Relaxed structures from a DFT study of an ordered monolayer of the thiol C8H18S (R-SH → RS* + H*, R = octyl, H* on a surface anion) on bare monoclinic WO3(001)

They can include metastable forms, forms that only their symmetry keeps from distorting, and reference structures, such as a clean host or a free molecule. Many lattices were held, and may come from another functional. Learned potentials proposed many of the starting structures, and made any amorphous part.

A slab (16 C, 36 H, 48 O, 2 S and 16 W atoms), relaxed in rev-vdW-DF2 with the first 32 atoms held:
118
Lattice="5.1873 5.2081 0 -5.2289 5.2081 0 0 0 48" pbc="T T F"
O -1.098 1.441 1.007
O -0.805 6.32 1
O -2.29 4.812 2.746
O 2.88 4.854 2.699
W -1.08 6.256 2.661
W 4.048 6.331 2.661
O -4.856 5.127 2.781
O -2.564 7.489 2.782
O 0.109 2.528 3.24
O 0.368 5.108 3.168
O 2.628 7.508 3.171
O 0.051 7.768 3.194
W 1.564 3.659 3.407
W -3.744 3.763 3.408
O 4.067 5.947 4.964
O -1.424 6.228 4.976
O 1.916 3.687 5.095
O -3.694 4.072 5.104
W -1.072 1.102 6.664
O 0.459 2.131 6.727
O -2.209 2.538 6.728
O 0.05 4.708 6.725
W -1.014 6.202 6.665
O 0.395 7.387 6.666
O 2.626 5.152 7.223
O -2.19 7.699 7.233
O -0.018 9.959 7.222
W 1.601 3.622 7.293
W -3.709 3.694 7.293
O -2.533 5.107 7.284
O -0.984 1.367 8.868
O -0.675 6.237 8.857
O 1.204 3.574 9.013
O 1.5 8.459 9.001
O -2.035 4.601 10.631
O 3.128 4.642 10.554
W -1.025 6.174 10.593
W 4.218 6.153 10.589
O -4.632 5.125 10.668
O -2.556 7.249 10.661
O 0.556 5.151 11.103
O 2.669 7.22 11.098
O 0.02 7.74 11.136
O 0.083 2.487 11.207
W 1.585 3.587 11.171
W 1.594 8.751 11.172
O 4.193 5.786 12.765
O -1.312 6.065 12.783
O 1.988 3.599 12.892
O -3.487 3.868 12.906
W -0.936 6.111 14.511
W 4.314 6.066 14.507
O 0.61 7.156 14.526
O 0.666 1.921 14.593
O -1.935 2.431 14.678
O 0.123 4.545 14.669
O -1.958 7.648 14.992
O 0.1 9.74 14.98
W -3.484 3.482 15.115
W 1.694 3.512 15.108
O 2.744 5.091 15.091
O -2.43 5.051 15.17
O 1.429 3.386 16.821
O 1.62 8.336 16.813
H 0.718 1.081 17.31
S -0.632 1.161 17.335
H 3.829 4.06 17.302
H 0.834 6.026 17.281
S -0.496 6.265 17.344
H -1.354 4.001 17.351
C -0.996 4.682 18.132
C 4.201 4.729 18.089
H -0.071 9.529 18.448
H -0.084 4.246 18.563
H -2.948 5.395 18.753
H 2.29 5.413 18.836
H 2.323 2.927 19.022
H -2.895 2.926 19.061
C -2.06 4.906 19.2
C 3.188 4.89 19.218
C 2.767 3.549 19.82
C -2.478 3.581 19.844
H 3.61 5.548 20.001
H -1.677 5.606 19.967
H -1.578 3.065 20.232
H -1.567 8.212 20.178
H 0.647 1.898 20.572
H -4.335 4.381 20.633
H 0.626 7.107 20.592
H 0.943 4.377 20.651
C -3.498 3.739 20.972
C 1.765 3.704 20.967
C 1.173 2.371 21.427
C 1.134 7.603 21.445
H -3.237 6.886 21.697
H 1.973 6.936 21.723
H 2.252 4.21 21.824
H -3.037 4.274 21.826
H -0.911 5.889 22.182
H 4.283 5.908 22.18
H -0.607 3.202 22.345
H -0.667 8.394 22.356
C 0.209 2.5 22.607
C 0.163 7.71 22.621
C -0.393 1.164 23.045
C -0.41 6.359 23.051
H 0.423 0.47 23.319
H 0.42 5.682 23.322
H 0.737 2.962 23.465
H 0.677 8.181 23.483
H -2.241 7.122 23.963
H 2.982 7.179 23.954
C -1.393 6.463 24.216
C 3.815 6.503 24.21
H -1.804 5.478 24.49
H 3.383 5.529 24.489
H -0.873 1.708 25.102
H -0.904 6.882 25.11

A slab (16 C, 36 H, 48 O, 2 S and 16 W atoms), relaxed in rev-vdW-DF2 with the first 32 atoms held:
118
Lattice="5.1873 5.2081 0 -5.2289 5.2081 0 0 0 48" pbc="T T F"
O -1.098 1.441 1.007
O -0.805 6.32 1
O -2.29 4.812 2.746
O 2.88 4.854 2.699
W -1.08 6.256 2.661
W 4.048 6.331 2.661
O -4.856 5.127 2.781
O -2.564 7.489 2.782
O 0.109 2.528 3.24
O 0.368 5.108 3.168
O 2.628 7.508 3.171
O 0.051 7.768 3.194
W 1.564 3.659 3.407
W -3.744 3.763 3.408
O 4.067 5.947 4.964
O -1.424 6.228 4.976
O 1.916 3.687 5.095
O -3.694 4.072 5.104
W -1.072 1.102 6.664
O 0.459 2.131 6.727
O -2.209 2.538 6.728
O 0.05 4.708 6.725
W -1.014 6.202 6.665
O 0.395 7.387 6.666
O 2.626 5.152 7.223
O -2.19 7.699 7.233
O -0.018 9.959 7.222
W 1.601 3.622 7.293
W -3.709 3.694 7.293
O -2.533 5.107 7.284
O -0.984 1.367 8.868
O -0.675 6.237 8.857
O 1.204 3.577 9.012
O 1.507 8.46 9.001
O -2.034 4.606 10.643
O 3.13 4.645 10.561
W -1.026 6.183 10.593
W 4.223 6.153 10.59
O -4.628 5.128 10.663
O -2.558 7.254 10.66
O 0.557 5.157 11.098
O 2.672 7.223 11.109
O 0.021 7.746 11.122
O 0.081 2.49 11.205
W 1.583 3.594 11.172
W 1.599 8.752 11.174
O 4.212 5.78 12.775
O -1.291 6.089 12.777
O 1.974 3.604 12.895
O -3.51 3.868 12.91
W -0.936 6.123 14.508
W 4.324 6.057 14.518
O 0.664 1.927 14.612
O 0.615 7.165 14.567
O -1.935 2.436 14.658
O 0.122 4.56 14.685
O -1.962 7.661 14.977
O 0.104 9.747 15.022
W -3.464 3.48 15.117
W 1.693 3.52 15.12
O -2.431 5.063 15.124
O 2.745 5.096 15.089
O 1.437 3.388 16.833
O 1.7 8.375 16.827
S -0.538 6.268 17.343
S -0.629 1.227 17.361
H -0.86 2.558 17.35
H -2.841 5.551 17.394
H 2.312 5.552 17.433
H -0.571 7.619 17.372
C -2.154 5.934 18.159
C 3.003 5.923 18.198
H -2.552 6.897 18.513
H 2.566 6.835 18.63
H 3.77 3.992 18.819
H -1.418 4.046 18.915
H -3.903 4.016 19.085
H 1.303 3.988 19.127
C -1.966 4.932 19.293
C 3.262 4.869 19.267
C 1.947 4.421 19.912
C -3.299 4.475 19.888
H 3.954 5.269 20.032
H -1.322 5.372 20.077
H -3.87 5.354 20.242
H 1.409 5.309 20.296
H 0.272 7.542 20.64
H 0.295 2.324 20.657
H -2.439 2.666 20.717
H -2.451 7.788 20.71
C 2.121 3.408 21.044
C -3.126 3.476 21.034
C 0.784 2.833 21.514
C 0.74 8.07 21.496
H 0.107 3.663 21.794
H 0.036 8.877 21.772
H 2.646 3.88 21.898
H -2.626 3.971 21.89
H 4.269 5.985 22.237
H -0.897 5.963 22.25
H -3.643 6.241 22.417
H 1.6 6.298 22.399
C 0.897 1.858 22.685
C 0.889 7.103 22.671
C -0.452 1.276 23.109
C -0.436 6.48 23.113
H -1.134 2.102 23.382
H -1.141 7.285 23.393
H 1.363 2.37 23.55
H 1.349 7.632 23.528
H 0.409 4.681 24.015
H 0.274 9.861 24.017
C -0.281 5.501 24.276
C 4.839 5.497 24.271
H 3.854 5.08 24.538
H -1.246 5.051 24.559
H 0.064 0.776 25.169
H 0.127 6.006 25.167

A slab (16 C, 36 H, 48 O, 2 S and 16 W atoms), relaxed in rev-vdW-DF2 with the first 32 atoms held:
118
Lattice="5.1873 5.2081 0 -5.2289 5.2081 0 0 0 48" pbc="T T F"
O -1.098 1.441 1.007
O -0.805 6.32 1
O -2.29 4.812 2.746
O 2.88 4.854 2.699
W -1.08 6.256 2.661
W 4.048 6.331 2.661
O -4.856 5.127 2.781
O -2.564 7.489 2.782
O 0.109 2.528 3.24
O 0.368 5.108 3.168
O 2.628 7.508 3.171
O 0.051 7.768 3.194
W 1.564 3.659 3.407
W -3.744 3.763 3.408
O 4.067 5.947 4.964
O -1.424 6.228 4.976
O 1.916 3.687 5.095
O -3.694 4.072 5.104
W -1.072 1.102 6.664
O 0.459 2.131 6.727
O -2.209 2.538 6.728
O 0.05 4.708 6.725
W -1.014 6.202 6.665
O 0.395 7.387 6.666
O 2.626 5.152 7.223
O -2.19 7.699 7.233
O -0.018 9.959 7.222
W 1.601 3.622 7.293
W -3.709 3.694 7.293
O -2.533 5.107 7.284
O -0.984 1.367 8.868
O -0.675 6.237 8.857
O 1.196 3.579 9.011
O 1.504 8.453 9
O 3.119 4.646 10.548
O -2.036 4.6 10.628
O -4.634 5.119 10.644
W 4.219 6.148 10.588
W -1.031 6.177 10.593
O -2.559 7.251 10.635
O 0.547 5.146 11.125
O 2.672 7.225 11.115
O 0.022 7.738 11.135
O 0.083 2.479 11.208
W 1.582 3.585 11.171
W 1.594 8.751 11.166
O 4.21 5.761 12.755
O -1.354 6.094 12.777
O 2.013 3.56 12.884
O -3.509 3.907 12.897
O 0.596 7.196 14.45
W -0.903 6.103 14.488
W 4.27 6.085 14.493
O 0.651 1.92 14.592
O -1.96 2.436 14.607
O 0.14 4.549 14.59
O 2.741 5.065 15.042
O 0.097 9.776 15.035
W -3.512 3.524 15.078
W 1.696 3.469 15.111
O -1.962 7.612 15.077
O -2.402 5.035 15.163
O 1.357 3.441 16.812
O 1.628 8.28 16.761
S -0.823 1.267 17.3
H 3.643 4.18 17.282
S -0.175 6.085 17.295
H -1.504 4.151 17.366
H 3.057 6.856 17.358
H -0.681 7.286 17.655
H -2.46 5.567 17.816
C 4.145 4.813 18.027
C -1.503 5.05 17.995
H -0.06 9.637 18.172
H 2.417 2.934 19.061
H -2.856 3.15 19.142
H 2.407 5.398 19.162
C 3.355 4.852 19.331
C -1.335 4.649 19.456
H -0.445 4 19.553
C 3.024 3.444 19.834
C -2.595 3.901 19.909
H -3.443 4.614 19.927
H -1.273 8.066 19.955
H 3.92 5.416 20.098
H -1.162 5.536 20.092
H 0.989 1.759 20.721
H 1.15 6.968 20.771
H 1.425 4.181 21.094
H -1.669 2.471 21.244
C 2.255 3.45 21.157
C -2.505 3.198 21.261
C 1.689 2.078 21.52
H -2.722 6.541 21.524
C 1.376 7.681 21.589
H 0.548 8.418 21.587
H 2.916 3.809 21.971
H -2.266 3.926 22.061
H -0.358 0.409 22.386
H -0.208 5.562 22.395
C 0.972 2.041 22.869
H 0.178 2.812 22.887
H 2.177 6.171 22.916
C 1.375 6.934 22.92
C 0.359 0.677 23.187
H -4.076 5.115 23.153
C 0.036 6.258 23.221
H -0.763 7.024 23.22
H 1.685 2.318 23.67
H 1.624 7.636 23.74
C -0.343 0.63 24.543
C 0.025 5.502 24.548
H -1.15 1.379 24.598
H 0.795 4.714 24.561
H 4.396 4.85 24.734
H -0.949 5.019 24.731
H 0.364 0.842 25.361
H 0.228 6.181 25.392

A slab (8 C, 18 H, 48 O, 1 S and 16 W atoms), relaxed in rev-vdW-DF2 with the first 32 atoms held:
91
Lattice="5.1873 5.2081 0 -5.2289 5.2081 0 0 0 48" pbc="T T F"
O -1.098 1.441 1.007
O -0.805 6.32 1
O -2.29 4.812 2.746
O 2.88 4.854 2.699
W -1.08 6.256 2.661
W 4.048 6.331 2.661
O -4.856 5.127 2.781
O -2.564 7.489 2.782
O 0.109 2.528 3.24
O 0.368 5.108 3.168
O 2.628 7.508 3.171
O 0.051 7.768 3.194
W 1.564 3.659 3.407
W -3.744 3.763 3.408
O 4.067 5.947 4.964
O -1.424 6.228 4.976
O 1.916 3.687 5.095
O -3.694 4.072 5.104
W -1.072 1.102 6.664
O 0.459 2.131 6.727
O -2.209 2.538 6.728
O 0.05 4.708 6.725
W -1.014 6.202 6.665
O 0.395 7.387 6.666
O 2.626 5.152 7.223
O -2.19 7.699 7.233
O -0.018 9.959 7.222
W 1.601 3.622 7.293
W -3.709 3.694 7.293
O -2.533 5.107 7.284
O -0.984 1.367 8.868
O -0.675 6.237 8.857
O 1.197 3.595 9.012
O 1.504 8.457 9.002
O -2.048 4.614 10.638
O 3.114 4.661 10.577
W -1.05 6.193 10.58
W 4.229 6.159 10.594
O -2.567 7.272 10.623
O -4.637 5.122 10.653
O 0.526 5.159 11.139
O 2.673 7.231 11.127
O 0.013 7.741 11.134
O 0.078 2.492 11.199
W 1.573 3.612 11.18
W 1.592 8.748 11.184
O 4.244 5.778 12.784
O -1.414 6.129 12.752
O 1.975 3.568 12.899
O -3.523 3.892 12.914
W -1.004 6.147 14.452
W 4.301 6.056 14.536
O 0.623 1.966 14.647
O -1.984 2.417 14.62
O 0.528 7.195 14.57
O 0.101 4.614 14.656
W -3.479 3.48 15.148
O 2.738 5.061 15.05
O -2.013 7.613 15.107
O 0.121 9.784 15.066
W 1.634 3.536 15.153
O -2.393 5.041 15.214
O 1.681 8.293 16.824
O 1.321 3.493 16.858
H -1.118 8.79 17.213
S -1.036 1.3 17.288
H -0.091 2.278 17.382
H -4.395 5.051 17.852
H -1.504 6.513 17.963
C -1.061 9.163 18.249
C 5.018 5.22 18.266
H 3.134 4.204 18.548
H -2.013 4.072 18.816
H 0.519 7.818 18.858
C -1.371 6.775 19.034
C -0.522 8.045 19.143
H -0.074 0.421 19.285
H 0.176 5.285 19.284
H -2.39 6.981 19.418
C -1.712 4.372 19.839
C -0.773 5.578 19.774
H 2.681 6.889 19.789
H -0.226 2.812 19.991
H -0.499 8.382 20.197
H -2.645 4.669 20.356
C -1.106 3.166 20.561
H -0.506 5.883 20.805
C 3.084 7.232 20.756
H 3.545 6.367 21.261
H 2.23 7.559 21.372
H -0.717 3.49 21.545

A slab (8 C, 18 H, 48 O, 1 S and 16 W atoms), relaxed in rev-vdW-DF2 with the first 32 atoms held:
91
Lattice="5.1873 5.2081 0 -5.2289 5.2081 0 0 0 48" pbc="T T F"
O -1.098 1.441 1.007
O -0.805 6.32 1
O -2.29 4.812 2.746
O 2.88 4.854 2.699
W -1.08 6.256 2.661
W 4.048 6.331 2.661
O -4.856 5.127 2.781
O -2.564 7.489 2.782
O 0.109 2.528 3.24
O 0.368 5.108 3.168
O 2.628 7.508 3.171
O 0.051 7.768 3.194
W 1.564 3.659 3.407
W -3.744 3.763 3.408
O 4.067 5.947 4.964
O -1.424 6.228 4.976
O 1.916 3.687 5.095
O -3.694 4.072 5.104
W -1.072 1.102 6.664
O 0.459 2.131 6.727
O -2.209 2.538 6.728
O 0.05 4.708 6.725
W -1.014 6.202 6.665
O 0.395 7.387 6.666
O 2.626 5.152 7.223
O -2.19 7.699 7.233
O -0.018 9.959 7.222
W 1.601 3.622 7.293
W -3.709 3.694 7.293
O -2.533 5.107 7.284
O -0.984 1.367 8.868
O -0.675 6.237 8.857
O 1.19 3.575 9.011
O 1.519 8.459 9.001
O 3.11 4.643 10.534
O -4.635 5.115 10.649
W 4.215 6.133 10.577
W -1.018 6.2 10.597
O -2.559 7.256 10.634
O -2.032 4.614 10.668
O 0.544 5.14 11.129
O 2.685 7.223 11.13
O 0.033 7.742 11.115
O 0.084 2.462 11.229
W 1.571 3.577 11.176
W 1.617 8.759 11.186
O 4.195 5.679 12.738
O -1.326 6.158 12.788
O 2.017 3.567 12.888
O -3.531 3.88 12.92
W 4.28 6.041 14.448
W -0.927 6.127 14.516
O 0.605 1.928 14.58
O 0.158 4.589 14.555
O 0.572 7.234 14.576
O -1.969 2.375 14.676
W 1.666 3.499 15.12
O -2.397 5.023 15.126
O 2.772 5.059 15.135
O -2.013 7.607 15.098
O 0.111 9.824 15.144
W -3.489 3.504 15.18
O 1.237 3.419 16.792
O 1.738 8.365 16.869
S -0.369 5.954 17.277
H -0.896 4.715 17.428
H -0.969 8.766 17.368
H -2.623 6.782 17.531
C -1.708 6.878 18.131
C -1.306 8.337 18.33
H -4.359 4.98 18.48
H 3.004 3.679 18.6
H 3.8 5.935 18.825
H 0.56 2.317 19.129
H -1.865 6.375 19.098
H 0.61 7.854 19.22
H -1.701 3.301 19.338
C -0.231 8.546 19.399
C 0.31 9.978 19.435
C 4.485 5.852 19.691
C -0.081 2.012 19.979
H 0.255 4.808 19.992
H -4.102 4.834 20.224
C -1.106 3.115 20.254
H -0.654 8.285 20.389
H 3.853 5.554 20.552
C -0.452 4.409 20.74
H 0.59 1.92 20.856
H -1.828 2.76 21.013
H -1.198 5.191 20.954
H 0.115 4.233 21.669

A slab (8 C, 18 H, 48 O, 1 S and 16 W atoms), relaxed in rev-vdW-DF2 with the first 32 atoms held:
91
Lattice="5.1873 5.2081 0 -5.2289 5.2081 0 0 0 48" pbc="T T F"
O -1.098 1.441 1.007
O -0.805 6.32 1
O -2.29 4.812 2.746
O 2.88 4.854 2.699
W -1.08 6.256 2.661
W 4.048 6.331 2.661
O -4.856 5.127 2.781
O -2.564 7.489 2.782
O 0.109 2.528 3.24
O 0.368 5.108 3.168
O 2.628 7.508 3.171
O 0.051 7.768 3.194
W 1.564 3.659 3.407
W -3.744 3.763 3.408
O 4.067 5.947 4.964
O -1.424 6.228 4.976
O 1.916 3.687 5.095
O -3.694 4.072 5.104
W -1.072 1.102 6.664
O 0.459 2.131 6.727
O -2.209 2.538 6.728
O 0.05 4.708 6.725
W -1.014 6.202 6.665
O 0.395 7.387 6.666
O 2.626 5.152 7.223
O -2.19 7.699 7.233
O -0.018 9.959 7.222
W 1.601 3.622 7.293
W -3.709 3.694 7.293
O -2.533 5.107 7.284
O -0.984 1.367 8.868
O -0.675 6.237 8.857
O 1.195 3.583 9.012
O 1.53 8.455 9
O 3.116 4.65 10.554
O -4.622 5.114 10.627
W 4.24 6.132 10.577
W -1.021 6.212 10.596
O -2.558 7.267 10.636
O -2.027 4.62 10.679
O 0.541 5.15 11.131
O 2.697 7.22 11.148
O 0.037 7.748 11.098
O 0.086 2.468 11.218
W 1.571 3.594 11.182
W 1.632 8.747 11.183
O 4.263 5.668 12.751
O -1.323 6.203 12.793
O 1.988 3.581 12.899
O -3.549 3.872 12.915
W 4.262 6.07 14.454
W -1.045 6.24 14.542
O 0.105 2.422 14.558
O 0.511 5.119 14.618
O 2.732 7.205 14.643
O 0.077 7.726 14.71
O -2.029 4.654 15.008
W 1.554 3.613 15.143
O -4.697 5.093 15.144
O -2.537 7.258 15.093
W -3.508 3.52 15.173
O 3.124 4.71 15.191
O 1.151 3.594 16.82
O 1.725 8.434 16.875
H -0.969 8.94 17.152
S -0.748 5.968 17.342
H 0.484 6.509 17.526
H -2.705 7.229 17.837
H -0.772 0.913 17.938
C -1.051 8.622 18.205
C -1.693 7.244 18.268
H 2.436 4.655 18.589
H -0.016 8.545 18.583
H -0.246 3.254 18.975
C 3.447 4.496 19.002
C 4.245 5.803 18.988
H 2.693 7.296 19.232
H -1.757 6.878 19.305
H 0.066 0.397 19.404
C -1.586 1.745 19.763
C -0.629 2.921 19.957
H 3.311 4.165 20.05
H -2.061 4.533 20.057
H 0.282 5.558 20.108
H 0.253 2.57 20.529
C -1.252 4.114 20.684
H 3.267 6.586 20.752
C -0.226 5.198 21.018
H -0.688 6.064 21.519
H -1.736 3.766 21.616
H 0.555 4.804 21.689
